Relaxed point defects in HgMg2Se3 (Cmc21)

Each is one defect in a periodic cell, named by the atoms that it adds and removes. Nearby atoms may have rearranged, and its site needn't be the most stable one. Unless it was free, the lattice is the bulk crystal's, which may come from another functional.

Se in place of one Mg atom (Hg8Mg15Se25, charge -1, atomic moments summing to 0.6 μB), relaxed in r2SCAN+rVV10:
48
Lattice="0 -7.345 6.9308 0 -7.345 -6.9308 12.7136 0 0" pbc="T T T"
Se 2.072 -8.476 -4.427
Se 10.427 -8.471 -4.358
Se 4.077 -4.794 -4.323
Se 8.485 -4.814 -4.341
Se 6.223 -8.635 -4.237
Se 12.64 -4.919 -4.221
Hg 6.274 -6.088 -3.527
Mg 4.008 -9.774 -3.38
Hg 12.608 -9.754 -3.401
Mg 8.407 -9.73 -3.418
Mg 2.046 -6.116 -3.425
Mg 10.524 -6.091 -3.419
Se 5.294 -10.18 -1.062
Se 2.081 -13.512 -0.903
Se 10.427 -13.524 -0.895
Se 2.887 -9.854 -0.901
Se 8.716 -9.816 -0.855
Se 2.197 -6.413 -0.907
Se 10.505 -6.126 -0.855
Se 4.089 -2.552 -0.917
Se 8.527 -2.494 -0.867
Se 0.047 -9.702 -0.783
Se 6.338 -5.964 -0.794
Se 12.663 -2.425 -0.758
Se 6.263 -13.466 -0.671
Mg 8.419 -12.222 0.024
Hg 12.567 -12.184 0.021
Hg 0.18 -5.021 -0.032
Mg 4.077 -4.968 -0.019
Hg 6.29 -1.341 0.032
Mg 2.08 -1.224 -0.031
Mg 10.551 -1.214 0.023
Mg 4.066 -12.227 0.067
Mg 10.705 -8.494 0.077
Mg 8.488 -4.859 0.061
Hg 6.772 -8.296 0.291
Se 2.16 -8.452 2.407
Se 10.526 -8.512 2.624
Se 4.061 -4.809 2.56
Se 8.461 -4.801 2.632
Se 12.648 -4.941 2.665
Se 6.333 -8.574 2.838
Mg 4.072 -9.707 3.444
Mg 8.498 -9.77 3.506
Hg 0.182 -9.671 3.501
Mg 2.053 -6.165 3.46
Mg 10.52 -6.104 3.468
Hg 6.225 -5.964 3.595

Se in place of one Mg atom (Hg8Mg15Se25, charge -3, atomic moments summing to 0.6 μB), loosely relaxed in r2SCAN+rVV10:
48
Lattice="0 -7.345 6.9308 0 -7.345 -6.9308 12.7136 0 0" pbc="T T T"
Se 2.361 -8.425 -4.805
Se 10.521 -8.606 -4.454
Se 8.527 -4.866 -4.416
Se 4.157 -4.76 -4.409
Se 6.439 -8.571 -4.177
Se 12.59 -5.198 -4.225
Mg 4.208 -9.669 -3.57
Mg 2.147 -6.181 -3.597
Mg 8.552 -9.842 -3.506
Hg 0.292 -9.72 -3.492
Mg 10.456 -6.281 -3.47
Hg 6.284 -5.985 -3.408
Se 2.273 -6.395 -1.072
Se 10.46 -13.589 -0.964
Se 4.057 -9.693 -1.039
Se 8.671 -9.904 -0.944
Se 10.504 -6.168 -0.921
Se 8.529 -2.525 -0.919
Se 0.007 -2.438 -0.919
Se 6.263 -13.359 -0.808
Se 6.397 -6.113 -0.752
Se 4.369 -2.657 -0.819
Se 2.083 -13.209 -0.741
Se 0.074 -9.647 -0.734
Mg 2.241 -1.122 -0.582
Hg 6.335 -8.807 -0.317
Hg 0.259 -5.053 -0.193
Mg 8.463 -12.294 -0.057
Mg 4.152 -5.069 -0.055
Mg 10.611 -1.29 -0.06
Mg 4.173 -11.997 -0.049
Mg 10.645 -8.537 0.022
Mg 8.507 -4.91 0.012
Hg 12.47 -12.086 0.075
Hg 6.378 -1.196 0.107
Se 1.404 -8.951 1.492
Se 6.415 -8.667 2.493
Se 10.341 -8.495 2.546
Se 12.687 -5 2.516
Se 4.185 -4.731 2.496
Se 8.497 -4.883 2.566
Hg 12.587 -9.897 3.343
Hg 6.224 -6.194 3.421
Mg 10.589 -6.126 3.399
Mg 8.438 -9.828 3.456
Mg 4.443 -9.808 3.564
Mg 2.125 -5.728 3.633
Se 2.641 -8.146 3.652

Se in place of one Hg atom (Hg7Mg16Se25, charge +2), relaxed in r2SCAN+rVV10:
48
Lattice="0 -7.345 6.9308 0 -7.345 -6.9308 12.7136 0 0" pbc="T T T"
Se -0.001 -4.845 -4.419
Se 4.189 -4.848 -4.357
Se 8.529 -4.847 -4.355
Se 2.183 -8.53 -4.345
Se 10.522 -8.531 -4.346
Se 6.354 -8.635 -4.239
Hg 12.709 -9.814 -3.673
Mg 4.238 -9.816 -3.464
Mg 8.468 -9.817 -3.462
Mg 2.18 -6.128 -3.523
Mg 10.535 -6.13 -3.518
Hg 6.361 -6.124 -3.403
Se 2.151 -6.211 -0.963
Se 10.56 -6.215 -0.959
Se 8.53 -9.854 -0.908
Se 4.187 -9.843 -0.91
Se 4.148 -2.481 -0.898
Se 8.561 -2.485 -0.898
Se 2.179 -13.481 -0.831
Se 6.35 -13.457 -0.826
Se 10.528 -13.484 -0.829
Se 0.001 -9.856 -0.778
Se 6.354 -6.018 -0.762
Se 12.712 -2.441 -0.771
Mg 4.321 -12.189 0.04
Mg 8.381 -12.198 0.043
Se 12.71 -12.247 0.025
Mg 2.209 -8.576 0.018
Mg 10.507 -8.582 0.017
Hg 6.363 -8.548 0.005
Hg 12.712 -5.021 0.04
Mg 4.179 -4.894 -0.024
Mg 8.531 -4.899 -0.023
Mg 2.125 -1.285 0.037
Hg 6.356 -1.297 0.049
Mg 10.583 -1.29 0.037
Se 4.173 -4.843 2.543
Se 8.541 -4.843 2.544
Se 2.229 -8.5 2.574
Se 10.48 -8.5 2.573
Se 6.355 -8.651 2.667
Se -0.001 -5.026 2.71
Hg 6.358 -6.117 3.423
Mg 4.246 -9.812 3.487
Mg 8.463 -9.812 3.487
Hg 12.711 -9.445 3.548
Mg 2.185 -6.099 3.45
Mg 10.527 -6.1 3.453

Mg in place of one Se atom (Hg8Mg17Se23, charge +2), relaxed in r2SCAN+rVV10:
48
Lattice="0 -7.345 6.9308 0 -7.345 -6.9308 12.7136 0 0" pbc="T T T"
Se 2.153 -8.588 -4.366
Se 10.564 -8.571 -4.364
Se 4.185 -4.825 -4.39
Se 8.556 -4.82 -4.39
Se 6.354 -8.622 -4.276
Mg 4.255 -9.855 -3.517
Mg 8.46 -9.838 -3.514
Hg 12.71 -9.767 -3.428
Mg 2.486 -6.32 -3.356
Mg 10.292 -6.285 -3.366
Hg 6.379 -6.105 -3.448
Hg 0.039 -4.622 -3.017
Se 4.169 -9.832 -0.965
Se 8.528 -9.833 -0.964
Se -0.001 -2.371 -1.029
Se 2.253 -13.566 -0.87
Se 10.458 -13.563 -0.866
Se 2.072 -6.085 -0.875
Se 10.625 -6.091 -0.868
Se 4.18 -2.484 -0.891
Se 8.533 -2.49 -0.885
Se 6.356 -13.375 -0.827
Se 6.351 -6.065 -0.802
Hg 0.001 -12.369 -0.579
Se 12.705 -9.74 -0.456
Mg 4.256 -12.193 -0.017
Mg 8.454 -12.192 -0.016
Hg 6.349 -8.606 0.005
Mg 2.259 -8.492 -0.013
Mg 10.434 -8.495 -0.009
Mg 4.219 -4.882 -0.041
Mg 8.481 -4.887 -0.031
Mg 2.101 -1.307 -0.034
Mg 10.611 -1.305 -0.033
Hg 6.358 -1.199 -0.002
Hg 12.684 -4.591 0.328
Mg 12.704 -9.647 2.301
Se 2.212 -8.549 2.55
Se 4.17 -4.88 2.516
Se 8.544 -4.867 2.525
Se 10.488 -8.542 2.553
Se 6.354 -8.657 2.663
Se 12.711 -5.009 2.887
Hg 6.36 -6.119 3.434
Mg 4.24 -9.8 3.497
Mg 8.466 -9.799 3.504
Mg 2.23 -6.179 3.477
Mg 10.478 -6.175 3.484

Mg in place of one Se atom (Hg8Mg17Se23, charge +4), relaxed in r2SCAN+rVV10:
48
Lattice="0 -7.345 6.9308 0 -7.345 -6.9308 12.7136 0 0" pbc="T T T"
Se 6.45 -8.616 -4.319
Se 10.479 -8.59 -4.313
Se 4.178 -4.877 -4.267
Se 8.648 -4.835 -4.299
Se 0.023 -5.089 -4.185
Se 2.258 -8.568 -4.062
Mg 4.489 -9.931 -3.485
Mg 8.439 -9.901 -3.454
Hg 6.451 -6.126 -3.498
Hg 12.603 -9.706 -3.415
Mg 10.568 -6.211 -3.388
Mg 2.189 -6.048 -3.273
Mg 2.224 -8.707 -1.312
Se 8.686 -2.564 -1.005
Se 10.487 -13.466 -0.862
Se 4.303 -9.956 -0.928
Se 8.303 -9.986 -0.922
Se 10.661 -6.219 -0.788
Se 6.359 -6.006 -0.835
Se 4.151 -2.579 -0.756
Se 0.062 -2.008 -0.841
Se 2.192 -13.496 -0.728
Se 6.333 -13.543 -0.641
Se 12.686 -9.685 -0.623
Se 2.012 -6.234 -0.646
Mg 10.285 -8.764 -0.205
Hg 6.304 -8.45 0.023
Mg 8.509 -4.922 -0.014
Hg 12.593 -4.363 -0.013
Hg 6.5 -1.437 -0.028
Hg 12.655 -12.364 0.071
Mg 4.273 -12.257 0.119
Mg 8.421 -12.308 0.102
Mg 4.217 -5.001 0.087
Mg 10.494 -1.146 0.056
Mg 2.297 -1.17 0.213
Mg 12.649 -7.222 0.752
Se 10.726 -8.398 2.394
Se 8.552 -4.896 2.523
Se 0.037 -5.091 2.621
Se 4.299 -4.975 2.611
Se 6.436 -8.577 2.672
Mg 8.569 -9.751 3.367
Mg 10.526 -6.055 3.548
Hg 12.252 -10.116 3.616
Hg 6.518 -6.096 3.714
Mg 4.778 -10.077 3.763
Mg 2.228 -5.576 3.784

Mg in place of one Se atom (Hg8Mg17Se23, charge +1, atomic moments summing to 0.6 μB), loosely relaxed in r2SCAN+rVV10:
48
Lattice="0 -7.345 6.9308 0 -7.345 -6.9308 12.7136 0 0" pbc="T T T"
Se 2.129 -8.575 -4.471
Se 10.61 -8.599 -4.452
Se 4.157 -4.755 -4.443
Se 8.567 -4.76 -4.44
Se 6.366 -8.571 -4.254
Mg 4.208 -9.778 -3.587
Mg 8.517 -9.789 -3.584
Hg 6.359 -6.001 -3.541
Mg 2.598 -6.397 -3.397
Mg 10.091 -6.43 -3.387
Hg 12.696 -4.989 -3.252
Hg 0.038 -9.755 -2.921
Se -0.001 -2.368 -1.173
Se 2.247 -13.545 -0.95
Se 4.126 -9.813 -1.009
Se 8.575 -9.816 -1.004
Se 10.461 -13.549 -0.943
Se 2.135 -6.19 -0.909
Se 10.574 -6.196 -0.905
Se 6.355 -6.064 -0.866
Se 4.187 -2.512 -0.899
Se 8.53 -2.515 -0.887
Se 6.355 -13.388 -0.828
Hg 12.71 -12.336 -0.605
Mg 4.236 -12.183 -0.079
Mg 8.473 -12.184 -0.075
Hg 6.35 -8.625 -0.094
Mg 4.223 -4.917 -0.05
Mg 2.096 -1.282 -0.104
Mg 10.62 -1.285 -0.086
Mg 8.487 -4.922 -0.044
Hg 6.357 -1.231 0.023
Mg 2.18 -8.579 0.075
Mg 10.517 -8.582 0.087
Hg 0.001 -4.694 0.135
Se 12.707 -9.928 0.273
Se 4.213 -4.823 2.495
Se 8.497 -4.832 2.5
Se 6.361 -8.642 2.592
Se 10.426 -8.45 2.645
Se 2.29 -8.446 2.633
Se 12.71 -4.946 2.713
Mg 0.002 -9.467 3.023
Mg 2.2 -6.057 3.405
Hg 6.352 -6.131 3.433
Mg 10.51 -6.061 3.412
Mg 8.449 -9.752 3.513
Mg 4.268 -9.745 3.502

Mg in place of one Se atom (Hg8Mg17Se23, charge +3, atomic moments summing to 0.6 μB), loosely relaxed in r2SCAN+rVV10:
48
Lattice="0 -7.345 6.9308 0 -7.345 -6.9308 12.7136 0 0" pbc="T T T"
Se 10.68 -8.685 -4.258
Se 6.57 -8.55 -4.311
Se 4.242 -4.773 -4.31
Se 8.695 -4.85 -4.295
Se 2.382 -8.42 -4.176
Se 0.025 -5.088 -4.076
Mg 4.539 -9.798 -3.579
Mg 8.554 -9.868 -3.471
Hg 6.47 -6.056 -3.472
Mg 10.583 -6.302 -3.362
Hg 0.095 -10.055 -3.314
Mg 2.28 -5.985 -3.325
Mg 2.102 -8.739 -1.476
Se 4.235 -9.938 -1.024
Se 8.311 -9.993 -0.934
Se 8.649 -2.58 -0.943
Se 0.035 -2.074 -0.889
Se 2.185 -13.453 -0.779
Se 10.51 -13.498 -0.822
Se 10.661 -6.275 -0.775
Se 6.359 -6.008 -0.805
Se 4.125 -2.557 -0.752
Se 6.328 -13.513 -0.674
Se 2.072 -6.246 -0.742
Se 0.046 -9.68 -0.266
Mg 10.317 -8.805 -0.163
Hg 6.259 -8.497 -0.032
Mg 8.542 -4.962 0.011
Hg 12.681 -4.431 -0.046
Hg 6.459 -1.401 -0.02
Mg 8.435 -12.317 0.1
Mg 4.263 -12.225 0.078
Mg 4.202 -4.993 0.082
Mg 10.518 -1.199 0.117
Hg 12.674 -12.445 0.213
Mg 2.227 -1.137 0.151
Mg 0.041 -7.324 0.738
Se 10.438 -8.434 2.457
Se 0.036 -5.472 2.484
Se 6.367 -8.539 2.647
Se 4.242 -4.865 2.602
Se 8.551 -4.886 2.552
Mg 8.443 -9.787 3.436
Hg 12.077 -10.076 3.508
Mg 10.503 -6.102 3.576
Mg 4.659 -9.95 3.748
Hg 6.437 -6.037 3.659
Mg 2.107 -5.089 3.861

Hg in place of one Se atom (Hg9Mg16Se23, charge -2), relaxed in r2SCAN+rVV10:
48
Lattice="0 -7.345 6.9308 0 -7.345 -6.9308 12.7136 0 0" pbc="T T T"
Se 8.424 -4.896 -4.498
Se 6.372 -8.672 -4.368
Se 4.223 -4.849 -4.442
Se 2.168 -8.461 -4.346
Se 10.512 -8.546 -4.331
Mg 1.984 -5.961 -3.691
Mg 8.48 -9.813 -3.484
Mg 4.219 -9.717 -3.514
Hg 6.327 -6.163 -3.496
Mg 10.506 -6.1 -3.538
Hg 12.712 -9.746 -3.211
Hg 11.419 -3.621 -3.006
Se 2.05 -6.096 -1.106
Se 4.175 -9.828 -0.967
Se 8.606 -2.578 -0.968
Se 4.151 -2.519 -1.007
Se 2.112 -13.469 -0.865
Se 10.521 -13.51 -0.898
Se 6.298 -13.434 -0.891
Se 8.559 -9.87 -0.933
Se 10.538 -6.296 -0.914
Se 6.314 -6.067 -0.805
Se 0.03 -2.268 -0.72
Se 0.063 -9.956 -0.61
Mg 2.082 -8.488 -0.164
Hg 6.4 -1.326 -0.161
Mg 4.166 -12.255 -0.087
Mg 8.463 -12.309 -0.125
Mg 4.109 -4.931 -0.103
Mg 10.677 -8.67 0.013
Hg 6.37 -8.639 -0.005
Mg 8.525 -4.983 -0.045
Hg 12.64 -4.789 0.049
Mg 2.187 -1.159 -0.007
Mg 10.576 -1.185 0.011
Hg 12.59 -13.119 1.258
Se 2.574 -8.16 2.302
Se 10.605 -8.455 2.516
Se 8.54 -4.848 2.521
Se 4.129 -4.736 2.476
Se 6.486 -8.649 2.664
Se 12.683 -4.911 2.703
Hg 1.343 -10.613 2.951
Mg 4.284 -9.732 3.34
Hg 6.281 -6.065 3.342
Mg 8.662 -9.83 3.356
Mg 10.566 -6.147 3.492
Mg 2.121 -6.021 3.534

Hg in place of one Se atom (Hg9Mg16Se23, charge -4), relaxed in r2SCAN+rVV10:
48
Lattice="0 -7.345 6.9308 0 -7.345 -6.9308 12.7136 0 0" pbc="T T T"
Hg 0.149 -6.132 -5.64
Se 3.044 -8.131 -4.891
Se 8.279 -4.844 -4.353
Se 10.528 -8.438 -4.337
Se 6.488 -8.766 -4.234
Mg 2.101 -6.17 -3.587
Hg 6.135 -6.209 -3.628
Mg 10.475 -6.011 -3.586
Mg 4.237 -9.805 -3.539
Mg 8.648 -9.766 -3.418
Hg 1.109 -3.577 -3.203
Hg 0.599 -9.089 -2.966
Se 2.101 -13.452 -1.131
Se 4.122 -2.593 -1.097
Se 4.036 -9.881 -0.987
Se 2.066 -6.236 -0.96
Se 10.559 -6.12 -0.99
Se 8.493 -9.817 -0.856
Se 8.48 -2.525 -0.903
Se 10.485 -13.473 -0.823
Se 6.309 -13.419 -0.816
Se 6.312 -6.085 -0.846
Se 12.626 -2.233 -0.806
Se 12.433 -10.145 -0.215
Mg 2.131 -1.129 -0.247
Mg 4.082 -12.345 -0.104
Mg 1.801 -8.705 -0.133
Hg 6.203 -8.653 -0.058
Mg 4.121 -4.978 -0.118
Mg 8.468 -12.247 0.006
Mg 8.491 -4.94 -0.042
Hg 6.189 -1.317 0.019
Mg 10.478 -1.157 0.047
Mg 10.577 -8.493 0.061
Hg 12.681 -4.697 0.147
Hg 11.372 -11.029 2.227
Se 4.128 -12.069 2.442
Se 2.203 -8.375 2.381
Se 4.18 -4.823 2.444
Se 8.558 -4.788 2.54
Se 6.365 -8.621 2.643
Se 10.341 -8.249 2.576
Se 12.688 -4.679 2.749
Mg 4.138 -9.666 3.28
Mg 2.042 -6.051 3.289
Hg 6.37 -6.077 3.415
Mg 8.542 -9.756 3.453
Mg 10.654 -5.976 3.575

Hg in place of one Se atom (Hg9Mg16Se23, charge -1, atomic moments summing to 0.6 μB), relaxed in r2SCAN+rVV10:
48
Lattice="0 -7.345 6.9308 0 -7.345 -6.9308 12.7136 0 0" pbc="T T T"
Se 2.208 -8.523 -4.374
Se 8.434 -4.853 -4.382
Se 4.144 -4.813 -4.433
Se 6.377 -8.652 -4.311
Se 10.529 -8.484 -4.3
Mg 2.002 -6.051 -3.72
Mg 4.245 -9.806 -3.519
Hg 6.278 -6.127 -3.455
Mg 8.499 -9.783 -3.428
Mg 10.485 -6.071 -3.416
Hg 0.011 -9.76 -3.335
Hg 11.7 -3.668 -3.06
Se 2.031 -6.001 -1.137
Se 4.174 -9.819 -0.967
Se 4.211 -2.501 -0.974
Se 2.189 -13.522 -0.919
Se 8.588 -9.836 -0.876
Se 8.599 -2.552 -0.909
Se 10.563 -13.486 -0.804
Se 6.357 -13.381 -0.831
Se 10.504 -6.228 -0.827
Se 6.309 -6.064 -0.777
Se 0.028 -2.261 -0.759
Se 0.061 -9.797 -0.685
Mg 2.137 -8.387 -0.225
Mg 4.187 -12.242 -0.085
Mg 4.124 -4.904 -0.11
Hg 6.416 -1.255 -0.088
Mg 8.502 -12.249 -0.012
Hg 6.372 -8.637 0.007
Mg 8.479 -4.939 0.033
Mg 2.211 -1.202 -0.036
Mg 10.58 -1.202 0.039
Mg 10.655 -8.601 0.098
Hg 12.601 -4.742 0.097
Hg 12.679 -13.294 1.082
Hg 1.091 -10.793 1.879
Se 2.365 -8.381 2.351
Se 4.104 -4.841 2.474
Se 10.614 -8.5 2.621
Se 8.556 -4.831 2.601
Se 6.426 -8.627 2.681
Se 12.678 -4.946 2.733
Mg 8.594 -9.772 3.429
Mg 4.251 -9.734 3.389
Hg 6.303 -6.058 3.405
Mg 2.094 -6.116 3.501
Mg 10.571 -6.162 3.552
